Relaxed structures from a DFT study of a neutral In atom on Si's site in clean Si(001)-2×1, with its top layer of Ge

They can include metastable forms and reference structures, such as a clean host or a free molecule. Learned potentials proposed many of the starting structures, and made any amorphous part.

A slab (Ge16H32InSi207, net moment 1 μB), relaxed in r2SCAN+rVV10 with the first 64 atoms held:
256
Lattice="15.3748 0 0 0 15.3748 0 0 0 32.5" pbc="T T F"
H 1.133 1.922 6
H 2.711 1.922 6
H 4.977 1.922 6
H 6.554 1.922 6
H 8.82 1.922 6
H 10.398 1.922 6
H 12.664 1.922 6
H 14.242 1.922 6
H 1.133 5.766 6
H 2.711 5.766 6
H 4.977 5.766 6
H 6.554 5.766 6
H 8.82 5.766 6
H 10.398 5.766 6
H 12.664 5.766 6
H 14.242 5.766 6
H 1.133 9.609 6
H 2.711 9.609 6
H 4.977 9.609 6
H 6.554 9.609 6
H 8.82 9.609 6
H 10.398 9.609 6
H 12.664 9.609 6
H 14.242 9.609 6
H 1.133 13.453 6
H 2.711 13.453 6
H 4.977 13.453 6
H 6.554 13.453 6
H 8.82 13.453 6
H 10.398 13.453 6
H 12.664 13.453 6
H 14.242 13.453 6
Si 0 1.922 6.968
Si 3.844 1.922 6.968
Si 7.687 1.922 6.968
Si 11.531 1.922 6.968
Si 0 5.766 6.968
Si 3.844 5.766 6.968
Si 7.687 5.766 6.968
Si 11.531 5.766 6.968
Si 0 9.609 6.968
Si 3.844 9.609 6.968
Si 7.687 9.609 6.968
Si 11.531 9.609 6.968
Si 0 13.453 6.968
Si 3.844 13.453 6.968
Si 7.687 13.453 6.968
Si 11.531 13.453 6.968
Si 0 0 8.327
Si 3.844 0 8.327
Si 7.687 0 8.327
Si 11.531 0 8.327
Si 0 3.844 8.327
Si 3.844 3.844 8.327
Si 7.687 3.844 8.327
Si 11.531 3.844 8.327
Si 0 7.687 8.327
Si 3.844 7.687 8.327
Si 7.687 7.687 8.327
Si 11.531 7.687 8.327
Si 0 11.531 8.327
Si 3.844 11.531 8.327
Si 7.687 11.531 8.327
Si 11.531 11.531 8.327
Si 1.923 0 9.681
Si 5.766 0 9.687
Si 9.609 0 9.681
Si 13.453 0 9.687
Si 1.922 3.844 9.682
Si 5.766 3.844 9.687
Si 9.609 3.844 9.681
Si 13.453 3.843 9.687
Si 1.922 7.687 9.682
Si 5.766 7.687 9.687
Si 9.609 7.687 9.682
Si 13.453 7.687 9.687
Si 1.922 11.532 9.683
Si 5.766 11.531 9.687
Si 9.609 11.531 9.681
Si 13.452 11.531 9.687
Si 1.923 1.922 11.037
Si 5.766 1.922 11.047
Si 9.609 1.922 11.037
Si 13.452 1.921 11.047
Si 1.922 5.765 11.039
Si 5.766 5.765 11.048
Si 9.609 5.765 11.037
Si 13.452 5.765 11.048
Si 1.922 9.61 11.038
Si 5.766 9.609 11.047
Si 9.609 9.609 11.038
Si 13.453 9.609 11.048
Si 1.923 13.455 11.04
Si 5.766 13.453 11.047
Si 9.608 13.453 11.037
Si 13.451 13.453 11.047
Si 0.006 1.921 12.399
Si 3.84 1.922 12.4
Si 7.693 1.921 12.401
Si 11.524 1.923 12.401
Si 0.005 5.764 12.402
Si 3.839 5.765 12.402
Si 7.694 5.765 12.402
Si 11.524 5.765 12.402
Si 0.006 9.61 12.401
Si 3.839 9.609 12.401
Si 7.693 9.609 12.402
Si 11.525 9.61 12.402
Si 0.003 13.455 12.399
Si 3.841 13.453 12.404
Si 7.694 13.453 12.402
Si 11.523 13.455 12.401
Si 0.001 0.001 13.76
Si 3.836 0.002 13.761
Si 7.694 0 13.761
Si 11.515 0.002 13.761
Si 0.011 3.84 13.759
Si 3.839 3.842 13.761
Si 7.7 3.842 13.761
Si 11.523 3.844 13.761
Si 0.005 7.687 13.759
Si 3.833 7.687 13.76
Si 7.693 7.687 13.761
Si 11.517 7.688 13.76
Si 0.014 11.534 13.758
Si 3.842 11.53 13.762
Si 7.701 11.531 13.761
Si 11.523 11.533 13.76
Si 5.766 0.003 15.106
Si 9.603 0.004 15.143
Si 13.443 0.01 15.102
Si 1.925 3.836 15.136
Si 5.771 3.842 15.102
Si 9.612 3.844 15.142
Si 13.455 3.843 15.1
Si 1.919 7.684 15.135
Si 5.763 7.686 15.102
Si 9.605 7.688 15.14
Si 13.447 7.69 15.098
Si 1.928 11.53 15.136
Si 5.774 11.529 15.104
Si 9.612 11.532 15.141
Si 13.458 11.539 15.095
Si 1.917 15.366 15.13
Si 13.453 5.766 16.446
Si 13.453 9.618 16.443
Si 13.457 13.462 16.446
Si 1.913 1.908 16.495
Si 5.771 1.925 16.461
Si 9.604 1.925 16.514
Si 13.435 1.929 16.463
Si 1.922 5.76 16.499
Si 5.766 5.763 16.451
Si 9.608 5.766 16.508
Si 1.922 9.607 16.499
Si 5.773 9.606 16.457
Si 9.61 9.609 16.508
Si 1.932 13.45 16.506
Si 5.769 13.453 16.453
Si 9.609 13.456 16.507
Si 3.862 1.894 17.824
Si 15.34 1.915 17.829
Si 3.869 5.751 17.833
Si 7.657 5.764 17.841
Si 11.561 5.772 17.833
Si 15.347 5.762 17.83
Si 3.871 9.599 17.831
Si 7.666 9.603 17.85
Si 11.564 9.621 17.833
Si 15.345 9.612 17.827
Si 3.881 13.443 17.846
Si 7.659 13.454 17.841
Si 11.563 13.471 17.83
Si 15.354 13.454 17.83
Si 7.663 1.936 17.86
Si 11.541 1.943 17.863
Si 7.661 0.002 19.203
Si 11.589 0.009 19.206
Si 3.844 3.811 19.17
Si 15.298 3.835 19.182
Si 7.62 3.862 19.228
Si 11.52 3.878 19.227
Si 3.906 7.676 19.185
Si 7.673 7.676 19.211
Si 11.614 7.695 19.183
Si 15.35 7.689 19.181
Si 3.88 11.513 19.199
Si 7.629 11.531 19.202
Si 15.321 11.533 19.186
Si 11.567 11.552 19.183
Si 3.918 15.363 19.21
Si 15.352 15.371 19.193
Si 1.882 3.825 20.449
Si 1.94 7.684 20.449
Si 9.623 0.037 20.477
Si 9.56 3.955 20.543
Si 9.665 7.719 20.456
Si 1.906 11.52 20.459
Si 9.602 11.576 20.452
Si 1.947 15.367 20.463
Si 5.699 3.803 20.621
Si 13.422 3.844 20.633
Si 5.782 7.662 20.635
Si 13.489 7.682 20.639
Si 13.439 11.539 20.627
Si 13.481 15.371 20.64
Si 5.751 11.499 20.654
Si 5.803 15.361 20.668
Si 1.924 1.913 21.806
Si 9.611 1.977 21.797
Si 1.866 5.754 21.771
Si 1.934 9.598 21.801
Si 9.633 9.649 21.764
Si 1.926 13.442 21.798
Si 9.608 13.484 21.822
Si 9.675 5.904 21.923
Si 13.46 1.922 22.02
Si 5.627 5.723 21.975
Si 13.477 5.752 22.032
Si 5.784 9.564 22.044
Si 13.477 9.618 22.007
Si 5.769 13.42 22.047
Si 13.46 13.449 22.034
Si 5.779 1.911 22.066
Si 3.767 1.775 23.318
Si 11.46 1.826 23.273
Si 0.074 2.045 23.304
Si 7.811 1.971 23.322
Si 0.071 5.625 23.298
Si 3.68 5.873 23.258
Si 3.779 9.449 23.309
Si 11.485 9.493 23.264
Si 7.823 9.609 23.257
Si 0.085 9.734 23.296
Si 7.756 13.208 23.33
Si 0.084 13.316 23.299
Si 3.765 13.555 23.304
Si 11.463 13.58 23.309
Si 11.544 5.914 23.355
In 7.539 5.318 23.619
Ge 2.875 3.82 24.111
Ge 8.818 7.572 24.13
Ge 0.931 7.68 24.108
Ge 2.911 11.5 24.114
Ge 10.595 11.517 24.111
Ge 8.673 15.256 24.098
Ge 0.936 15.369 24.113
Ge 10.639 3.858 24.185
Ge 11.031 0.021 24.905
Ge 0.504 3.836 24.917
Ge 3.307 7.648 24.906
Ge 11.169 7.734 24.948
Ge 8.23 11.393 24.929
Ge 0.531 11.521 24.912
Ge 3.313 15.35 24.917
Ge 8.419 3.444 25.271

A slab (Ge16H32InSi207, net moment 1 μB), relaxed in r2SCAN+rVV10 with the first 64 atoms held:
256
Lattice="15.3748 0 0 0 15.3748 0 0 0 32.5" pbc="T T F"
H 1.133 1.922 6
H 2.711 1.922 6
H 4.977 1.922 6
H 6.554 1.922 6
H 8.82 1.922 6
H 10.398 1.922 6
H 12.664 1.922 6
H 14.242 1.922 6
H 1.133 5.766 6
H 2.711 5.766 6
H 4.977 5.766 6
H 6.554 5.766 6
H 8.82 5.766 6
H 10.398 5.766 6
H 12.664 5.766 6
H 14.242 5.766 6
H 1.133 9.609 6
H 2.711 9.609 6
H 4.977 9.609 6
H 6.554 9.609 6
H 8.82 9.609 6
H 10.398 9.609 6
H 12.664 9.609 6
H 14.242 9.609 6
H 1.133 13.453 6
H 2.711 13.453 6
H 4.977 13.453 6
H 6.554 13.453 6
H 8.82 13.453 6
H 10.398 13.453 6
H 12.664 13.453 6
H 14.242 13.453 6
Si 0 1.922 6.968
Si 3.844 1.922 6.968
Si 7.687 1.922 6.968
Si 11.531 1.922 6.968
Si 0 5.766 6.968
Si 3.844 5.766 6.968
Si 7.687 5.766 6.968
Si 11.531 5.766 6.968
Si 0 9.609 6.968
Si 3.844 9.609 6.968
Si 7.687 9.609 6.968
Si 11.531 9.609 6.968
Si 0 13.453 6.968
Si 3.844 13.453 6.968
Si 7.687 13.453 6.968
Si 11.531 13.453 6.968
Si 0 0 8.327
Si 3.844 0 8.327
Si 7.687 0 8.327
Si 11.531 0 8.327
Si 0 3.844 8.327
Si 3.844 3.844 8.327
Si 7.687 3.844 8.327
Si 11.531 3.844 8.327
Si 0 7.687 8.327
Si 3.844 7.687 8.327
Si 7.687 7.687 8.327
Si 11.531 7.687 8.327
Si 0 11.531 8.327
Si 3.844 11.531 8.327
Si 7.687 11.531 8.327
Si 11.531 11.531 8.327
Si 1.922 -0.001 9.683
Si 5.766 0 9.687
Si 9.609 0 9.681
Si 13.452 0.001 9.687
Si 1.922 3.844 9.682
Si 5.766 3.844 9.687
Si 9.609 3.844 9.682
Si 13.453 3.844 9.687
Si 1.922 7.687 9.682
Si 5.766 7.687 9.687
Si 9.609 7.687 9.681
Si 13.453 7.688 9.687
Si 1.923 11.531 9.682
Si 5.766 11.531 9.687
Si 9.609 11.531 9.681
Si 13.453 11.531 9.687
Si 1.922 1.921 11.038
Si 5.766 1.922 11.047
Si 9.609 1.922 11.037
Si 13.453 1.922 11.048
Si 1.922 5.766 11.039
Si 5.766 5.766 11.047
Si 9.609 5.766 11.037
Si 13.452 5.766 11.048
Si 1.923 9.609 11.037
Si 5.767 9.609 11.047
Si 9.609 9.609 11.037
Si 13.452 9.61 11.048
Si 1.923 13.451 11.04
Si 5.767 13.453 11.047
Si 9.608 13.453 11.037
Si 13.451 13.453 11.047
Si 0.006 1.921 12.401
Si 3.839 1.922 12.401
Si 7.694 1.922 12.402
Si 11.524 1.922 12.402
Si 0.005 5.767 12.402
Si 3.839 5.767 12.402
Si 7.693 5.766 12.402
Si 11.524 5.767 12.401
Si 0.007 9.61 12.399
Si 3.839 9.61 12.4
Si 7.694 9.609 12.401
Si 11.524 9.609 12.401
Si 0.003 13.451 12.4
Si 3.842 13.453 12.403
Si 7.694 13.452 12.402
Si 11.523 13.452 12.401
Si 3.842 0.002 13.762
Si 7.701 -0.001 13.76
Si 11.524 -0.001 13.76
Si 0.005 3.843 13.759
Si 3.833 3.844 13.76
Si 7.694 3.844 13.761
Si 11.517 3.844 13.759
Si 0.011 7.69 13.76
Si 3.839 7.69 13.761
Si 7.7 7.688 13.761
Si 11.523 7.688 13.761
Si 0.001 11.53 13.76
Si 3.836 11.53 13.761
Si 7.694 11.53 13.761
Si 11.515 11.53 13.761
Si 0.014 15.372 13.758
Si 1.929 0.001 15.136
Si 5.774 0.002 15.104
Si 9.613 -0.001 15.141
Si 1.918 3.847 15.135
Si 5.763 3.845 15.102
Si 9.605 3.844 15.14
Si 13.447 3.841 15.098
Si 1.926 7.694 15.136
Si 5.771 7.689 15.102
Si 9.612 7.687 15.141
Si 13.455 7.688 15.1
Si 1.917 11.54 15.13
Si 5.766 11.528 15.106
Si 9.603 11.527 15.143
Si 13.442 11.521 15.102
Si 13.458 15.367 15.095
Si 13.453 1.914 16.442
Si 13.453 5.765 16.447
Si 13.457 13.444 16.447
Si 1.923 1.924 16.499
Si 5.773 1.925 16.456
Si 9.611 1.922 16.508
Si 1.922 5.771 16.499
Si 5.766 5.768 16.452
Si 9.608 5.765 16.508
Si 1.914 9.624 16.494
Si 5.772 9.606 16.46
Si 9.604 9.606 16.514
Si 13.435 9.602 16.462
Si 1.932 13.456 16.506
Si 5.769 13.453 16.453
Si 9.609 13.45 16.507
Si 3.872 1.932 17.83
Si 7.666 1.929 17.849
Si 11.564 1.91 17.833
Si 15.345 1.92 17.826
Si 3.869 5.78 17.833
Si 7.658 5.767 17.842
Si 11.561 5.759 17.834
Si 15.348 5.77 17.83
Si 3.862 9.637 17.823
Si 15.34 9.617 17.828
Si 11.564 13.435 17.83
Si 3.881 13.463 17.847
Si 7.66 13.453 17.842
Si 15.354 13.453 17.83
Si 7.663 9.596 17.859
Si 11.54 9.587 17.863
Si 3.88 0.018 19.199
Si 7.63 0.001 19.202
Si 15.321 0 19.186
Si 11.615 3.836 19.183
Si 15.351 3.842 19.181
Si 3.908 3.854 19.185
Si 7.673 3.855 19.211
Si 3.845 7.721 19.169
Si 7.621 7.67 19.227
Si 11.52 7.653 19.227
Si 15.299 7.697 19.181
Si 3.918 11.542 19.209
Si 7.661 11.53 19.203
Si 11.589 11.522 19.206
Si 15.352 11.535 19.192
Si 11.567 15.353 19.183
Si 1.941 3.847 20.448
Si 1.883 7.708 20.448
Si 1.906 0.012 20.459
Si 9.665 3.81 20.456
Si 9.559 7.575 20.543
Si 1.947 11.539 20.463
Si 9.623 11.494 20.477
Si 9.602 15.329 20.452
Si 13.489 3.849 20.639
Si 5.783 3.871 20.634
Si 5.699 7.729 20.62
Si 13.422 7.687 20.632
Si 13.481 11.535 20.64
Si 13.44 15.366 20.627
Si 5.752 0.033 20.654
Si 5.803 11.547 20.667
Si 1.936 1.933 21.803
Si 9.635 1.88 21.766
Si 1.867 5.778 21.768
Si 1.924 9.618 21.808
Si 9.612 9.553 21.797
Si 9.607 13.42 21.821
Si 1.927 13.464 21.796
Si 9.675 5.626 21.922
Si 13.479 1.913 22.008
Si 5.787 1.969 22.045
Si 5.63 5.81 21.974
Si 13.477 5.779 22.031
Si 13.46 9.61 22.02
Si 5.77 13.487 22.047
Si 13.46 13.457 22.033
Si 5.779 9.621 22.066
Si 0.086 1.793 23.297
Si 7.826 1.924 23.258
Si 11.488 2.041 23.266
Si 3.782 2.086 23.31
Si 3.681 5.662 23.255
Si 0.073 5.902 23.296
Si 0.073 9.482 23.305
Si 7.811 9.561 23.321
Si 11.462 9.708 23.274
Si 3.769 9.76 23.319
Si 11.463 13.328 23.308
Si 3.765 13.355 23.301
Si 0.085 13.586 23.297
Si 7.755 13.699 23.331
Si 11.543 5.62 23.355
In 7.539 6.215 23.621
Ge 2.912 0.036 24.113
Ge 10.597 0.017 24.111
Ge 0.933 3.848 24.107
Ge 8.819 3.963 24.132
Ge 2.875 7.715 24.11
Ge 0.936 11.533 24.112
Ge 8.671 11.651 24.095
Ge 10.639 7.677 24.185
Ge 0.533 0.006 24.912
Ge 8.231 0.139 24.927
Ge 11.171 3.8 24.948
Ge 3.309 3.888 24.905
Ge 0.505 7.69 24.917
Ge 11.03 11.514 24.904
Ge 3.313 11.56 24.916
Ge 8.418 8.088 25.269

A slab (Ge16H32InSi207, net moment 1 μB), relaxed in r2SCAN+rVV10 with the first 64 atoms held:
256
Lattice="15.3748 0 0 0 15.3748 0 0 0 32.5" pbc="T T F"
H 1.133 1.922 6
H 2.711 1.922 6
H 4.977 1.922 6
H 6.554 1.922 6
H 8.82 1.922 6
H 10.398 1.922 6
H 12.664 1.922 6
H 14.242 1.922 6
H 1.133 5.766 6
H 2.711 5.766 6
H 4.977 5.766 6
H 6.554 5.766 6
H 8.82 5.766 6
H 10.398 5.766 6
H 12.664 5.766 6
H 14.242 5.766 6
H 1.133 9.609 6
H 2.711 9.609 6
H 4.977 9.609 6
H 6.554 9.609 6
H 8.82 9.609 6
H 10.398 9.609 6
H 12.664 9.609 6
H 14.242 9.609 6
H 1.133 13.453 6
H 2.711 13.453 6
H 4.977 13.453 6
H 6.554 13.453 6
H 8.82 13.453 6
H 10.398 13.453 6
H 12.664 13.453 6
H 14.242 13.453 6
Si 0 1.922 6.968
Si 3.844 1.922 6.968
Si 7.687 1.922 6.968
Si 11.531 1.922 6.968
Si 0 5.766 6.968
Si 3.844 5.766 6.968
Si 7.687 5.766 6.968
Si 11.531 5.766 6.968
Si 0 9.609 6.968
Si 3.844 9.609 6.968
Si 7.687 9.609 6.968
Si 11.531 9.609 6.968
Si 0 13.453 6.968
Si 3.844 13.453 6.968
Si 7.687 13.453 6.968
Si 11.531 13.453 6.968
Si 0 0 8.327
Si 3.844 0 8.327
Si 7.687 0 8.327
Si 11.531 0 8.327
Si 0 3.844 8.327
Si 3.844 3.844 8.327
Si 7.687 3.844 8.327
Si 11.531 3.844 8.327
Si 0 7.687 8.327
Si 3.844 7.687 8.327
Si 7.687 7.687 8.327
Si 11.531 7.687 8.327
Si 0 11.531 8.327
Si 3.844 11.531 8.327
Si 7.687 11.531 8.327
Si 11.531 11.531 8.327
Si 1.922 0 9.682
Si 5.766 0 9.686
Si 9.609 0 9.682
Si 13.453 0.001 9.686
Si 1.922 3.844 9.682
Si 5.765 3.844 9.687
Si 9.609 3.844 9.682
Si 13.453 3.844 9.687
Si 1.922 7.687 9.682
Si 5.766 7.687 9.687
Si 9.609 7.687 9.682
Si 13.453 7.688 9.687
Si 1.922 11.531 9.682
Si 5.765 11.531 9.686
Si 9.609 11.531 9.682
Si 13.453 11.53 9.686
Si 1.922 1.922 11.038
Si 5.766 1.922 11.047
Si 9.61 1.922 11.038
Si 13.453 1.922 11.048
Si 1.922 5.766 11.038
Si 5.766 5.766 11.048
Si 9.61 5.766 11.038
Si 13.453 5.766 11.047
Si 1.922 9.609 11.038
Si 5.766 9.609 11.046
Si 9.609 9.609 11.038
Si 13.453 9.609 11.048
Si 1.922 13.453 11.039
Si 5.766 13.453 11.046
Si 9.61 13.453 11.039
Si 13.453 13.453 11.042
Si 0.006 1.922 12.402
Si 3.839 1.922 12.401
Si 7.692 1.922 12.401
Si 11.525 1.923 12.403
Si 0.005 5.766 12.402
Si 3.838 5.766 12.402
Si 7.693 5.765 12.402
Si 11.526 5.766 12.402
Si 0.006 9.609 12.403
Si 3.839 9.609 12.4
Si 7.692 9.609 12.401
Si 11.525 9.61 12.402
Si 0.002 13.453 12.398
Si 3.84 13.453 12.402
Si 7.691 13.453 12.402
Si 11.529 13.453 12.399
Si 3.833 0.001 13.761
Si 7.692 0 13.76
Si 0.011 3.844 13.761
Si 3.838 3.844 13.761
Si 7.7 3.843 13.76
Si 11.526 3.845 13.762
Si 0.005 7.687 13.762
Si 3.832 7.688 13.76
Si 7.694 7.688 13.761
Si 11.52 7.688 13.761
Si 0.009 11.533 13.759
Si 3.839 11.531 13.76
Si 7.698 11.53 13.761
Si 11.529 11.533 13.759
Si 0.002 15.373 13.758
Si 11.522 15.373 13.759
Si 5.763 0.002 15.105
Si 13.449 0.005 15.104
Si 1.925 3.844 15.137
Si 5.769 3.843 15.101
Si 9.613 3.844 15.137
Si 13.457 3.845 15.104
Si 1.918 7.688 15.137
Si 5.762 7.688 15.101
Si 9.606 7.688 15.137
Si 13.449 7.687 15.104
Si 1.924 11.537 15.132
Si 5.769 11.53 15.105
Si 9.615 11.537 15.132
Si 13.457 11.527 15.104
Si 1.916 15.37 15.132
Si 9.607 15.37 15.132
Si 13.453 13.454 16.448
Si 1.913 1.915 16.494
Si 5.766 1.926 16.46
Si 9.617 1.915 16.495
Si 13.452 1.927 16.461
Si 1.923 5.766 16.506
Si 5.766 5.766 16.453
Si 9.608 5.766 16.506
Si 13.453 5.766 16.456
Si 1.914 9.616 16.495
Si 5.765 9.605 16.46
Si 9.619 9.616 16.495
Si 13.454 9.605 16.461
Si 1.93 13.453 16.507
Si 5.766 13.453 16.458
Si 9.602 13.453 16.507
Si 3.856 1.912 17.826
Si 7.676 1.918 17.828
Si 11.554 1.926 17.844
Si 15.351 1.93 17.844
Si 3.873 5.765 17.838
Si 7.659 5.767 17.838
Si 11.556 5.765 17.84
Si 15.35 5.768 17.839
Si 3.856 9.615 17.829
Si 7.675 9.621 17.827
Si 11.556 9.603 17.843
Si 15.352 9.607 17.845
Si 11.555 13.456 17.828
Si 15.351 13.452 17.828
Si 3.879 13.454 17.85
Si 7.653 13.453 17.85
Si 3.91 0.006 19.213
Si 7.657 0.007 19.208
Si 3.852 3.831 19.187
Si 7.641 3.836 19.192
Si 11.543 3.85 19.207
Si 15.32 3.854 19.208
Si 3.89 7.696 19.193
Si 7.68 7.7 19.188
Si 11.587 7.679 19.207
Si 15.363 7.683 19.207
Si 3.875 11.525 19.209
Si 7.622 11.526 19.214
Si 11.555 11.537 19.185
Si 15.319 11.537 19.193
Si 11.588 15.372 19.193
Si 15.352 15.371 19.185
Si 9.629 0.006 20.468
Si 1.902 3.86 20.493
Si 9.583 3.87 20.5
Si 1.948 7.663 20.5
Si 9.63 7.674 20.493
Si 1.903 11.528 20.469
Si 9.594 11.536 20.464
Si 1.938 15.371 20.464
Si 5.74 3.766 20.566
Si 13.426 3.847 20.638
Si 13.481 7.687 20.638
Si 5.791 7.775 20.566
Si 13.428 11.543 20.624
Si 13.479 15.366 20.624
Si 5.791 0.011 20.671
Si 5.74 11.523 20.672
Si 1.915 1.919 21.796
Si 9.612 1.928 21.808
Si 1.921 9.605 21.807
Si 9.617 9.615 21.798
Si 1.923 13.451 21.81
Si 9.609 13.457 21.808
Si 1.889 5.757 21.891
Si 9.641 5.777 21.89
Si 13.452 1.909 22.001
Si 13.453 5.767 22.034
Si 13.455 9.625 22.001
Si 13.454 13.454 22.028
Si 5.766 1.942 22.085
Si 5.766 9.592 22.09
Si 5.766 13.455 22.06
In 5.764 5.765 22.229
Si 11.47 1.808 23.274
Si 3.727 1.865 23.316
Si 0.057 2.021 23.281
Si 7.793 2.059 23.338
Si 0.018 5.606 23.336
Si 11.512 5.926 23.335
Si 3.736 9.482 23.34
Si 11.477 9.511 23.282
Si 0.063 9.725 23.273
Si 7.806 9.676 23.32
Si 0.072 13.307 23.305
Si 7.768 13.301 23.317
Si 3.765 13.615 23.319
Si 11.46 13.601 23.304
Si 7.924 5.595 23.533
Si 3.606 5.954 23.535
Ge 10.6 11.55 24.114
Ge 2.885 11.559 24.111
Ge 0.933 15.358 24.114
Ge 8.647 15.357 24.11
Ge 2.755 3.865 24.221
Ge 10.689 3.856 24.167
Ge 0.841 7.677 24.169
Ge 8.781 7.678 24.227
Ge 3.306 0.041 24.925
Ge 11.023 0.026 24.908
Ge 0.369 3.785 24.941
Ge 11.168 7.749 24.942
Ge 0.509 11.507 24.908
Ge 8.227 11.501 24.925
Ge 8.373 3.753 25.059
Ge 3.154 7.789 25.065
